Relaxed surfaces of DyRhSb (Pnma)

Miller indices refer to the conventional cell with roughly a = 7.1 Å, b = 4.5 Å, c = 7.8 Å. A slab's termination, or an adsorbate's site, needn't be the most stable one. Unless it was free, the lattice is the bulk crystal's, which may come from another functional.

A (101) slab (8 Dy, 8 Rh and 8 Sb atoms), relaxed in r2SCAN with the first 12 atoms held:
24
Lattice="4.531 0 0 0 10.5798 0 0 0 23.8498" pbc="T T F"
Sb 1.133 9.632 9.834
Rh 3.398 4.288 9.883
Rh 3.398 8.633 10.75
Dy 3.398 1.116 10.807
Sb 1.133 3.289 10.799
Dy 1.133 6.501 10.91
Dy 3.398 4.079 12.94
Dy 1.133 9.463 13.043
Rh 1.133 1.947 13.1
Sb 3.398 7.291 13.051
Sb 3.398 0.947 14.016
Rh 1.133 6.291 13.967
Sb 3.398 2.259 7.668
Dy 3.398 9.656 7.826
Dy 1.133 4.372 7.89
Sb 3.398 6.439 8.252
Rh 1.133 7.657 8.266
Rh 1.133 1.421 8.722
Rh 3.398 9.158 15.128
Rh 3.398 2.923 15.584
Sb 1.133 4.14 15.598
Dy 1.133 0.923 16.024
Dy 3.398 6.207 15.96
Sb 1.133 8.32 16.182

A (201) slab (16 Dy, 16 Rh and 16 Sb atoms), relaxed in r2SCAN:
48
Lattice="4.531 0 0 0 17.1592 0 0 0 28.153" pbc="T T F"
Sb 3.398 14.43 8.009
Dy 3.398 0.518 8.518
Rh 1.133 15.613 8.476
Dy 3.398 8.628 8.65
Sb 1.133 10.565 8.694
Rh 3.398 11.874 8.893
Sb 3.398 3.619 9.168
Rh 1.133 2.324 9.825
Dy 1.133 5.539 10.018
Dy 1.133 13.434 10.119
Rh 3.398 15.673 10.504
Rh 1.133 8.453 10.572
Sb 1.133 17.003 10.627
Dy 3.398 10.7 11.275
Sb 3.398 7.348 11.481
Rh 3.398 4.709 11.831
Dy 3.398 1.506 11.864
Sb 1.133 3.495 12.444
Sb 3.398 13.723 12.425
Rh 1.133 12.456 13.067
Sb 1.133 9.803 13.248
Dy 1.133 6.506 13.442
Dy 1.133 15.665 13.371
Rh 3.398 8.585 13.943
Rh 1.133 1.484 14.21
Dy 3.398 3.563 14.711
Dy 3.398 11.563 14.782
Sb 3.398 0.266 14.905
Rh 3.398 14.772 15.086
Sb 3.398 6.573 15.709
Sb 1.133 13.504 15.728
Rh 1.133 5.36 16.322
Dy 1.133 8.562 16.289
Sb 1.133 2.72 16.672
Dy 1.133 16.527 16.878
Sb 3.398 10.224 17.526
Rh 3.398 1.615 17.581
Rh 1.133 11.555 17.649
Dy 3.398 13.794 18.034
Dy 3.398 4.529 18.135
Rh 3.398 7.744 18.328
Sb 1.133 6.449 18.985
Rh 1.133 15.354 19.26
Dy 1.133 1.44 19.503
Sb 3.398 16.663 19.459
Dy 1.133 9.55 19.635
Rh 3.398 11.615 19.677
Sb 1.133 12.798 20.144

A (210) slab (16 Dy, 16 Rh and 16 Sb atoms), relaxed in r2SCAN:
48
Lattice="7.7997 0 0 0 11.5419 0 0 0 25.7814" pbc="T T F"
Rh 0.827 0.495 8.207
Dy 2.158 3.011 8.25
Sb 0.525 5.678 8.173
Rh 3.073 6.266 8.207
Dy 1.742 8.781 8.25
Sb 3.375 11.449 8.173
Sb 6.871 2.322 8.838
Sb 4.828 8.093 8.838
Dy 5.397 5.024 9.374
Dy 6.302 10.795 9.374
Rh 4.438 1.789 9.716
Rh 7.262 7.56 9.716
Rh 0.594 3.925 10.451
Rh 3.306 9.696 10.451
Dy 1.534 0.814 10.798
Dy 2.366 6.585 10.798
Sb 3.129 3.511 11.194
Sb 0.77 9.282 11.194
Sb 4.565 0.024 11.862
Sb 7.135 5.795 11.862
Dy 6.233 2.688 12.026
Dy 5.466 8.458 12.026
Rh 4.561 5.345 12.428
Rh 7.139 11.115 12.428
Rh 3.239 1.77 13.354
Rh 0.661 7.541 13.354
Dy 1.566 4.427 13.755
Dy 2.334 10.198 13.755
Sb 0.665 1.32 13.919
Sb 3.235 7.091 13.919
Sb 4.67 3.604 14.588
Sb 7.029 9.375 14.588
Dy 5.434 0.53 14.984
Dy 6.266 6.301 14.984
Rh 7.206 3.189 15.33
Rh 4.494 8.96 15.33
Rh 3.362 5.326 16.065
Rh 0.538 11.097 16.065
Dy 2.402 2.091 16.407
Dy 1.497 7.862 16.407
Sb 0.928 4.793 16.944
Sb 2.972 10.563 16.944
Dy 5.642 4.104 17.531
Dy 6.057 9.875 17.531
Rh 4.727 0.849 17.574
Sb 7.274 1.437 17.609
Rh 6.973 6.62 17.574
Sb 4.425 7.208 17.609

A (100) slab (8 Dy, 8 Rh and 8 Sb atoms), relaxed in r2SCAN:
24
Lattice="4.531 0 0 0 7.7997 0 0 0 29.4967" pbc="T T F"
Dy 1.133 6.049 8.037
Sb 1.133 3.121 8.808
Rh 3.398 4.694 9.148
Sb 3.398 7.211 9.827
Rh 1.133 0.683 9.859
Dy 3.398 2.382 10.96
Dy 1.133 5.44 11.289
Sb 1.133 0.723 12.568
Rh 3.398 7.164 12.593
Rh 1.133 3.259 13.349
Sb 3.398 4.611 13.362
Dy 3.398 1.597 14.649
Dy 1.133 6.203 14.848
Sb 1.133 3.189 16.134
Rh 3.398 4.54 16.148
Rh 1.133 0.636 16.903
Sb 3.398 7.076 16.929
Dy 3.398 2.36 18.208
Dy 1.133 5.417 18.537
Rh 3.398 7.117 19.637
Sb 1.133 0.588 19.669
Rh 1.133 3.106 20.349
Sb 3.398 4.679 20.688
Dy 3.398 1.751 21.46
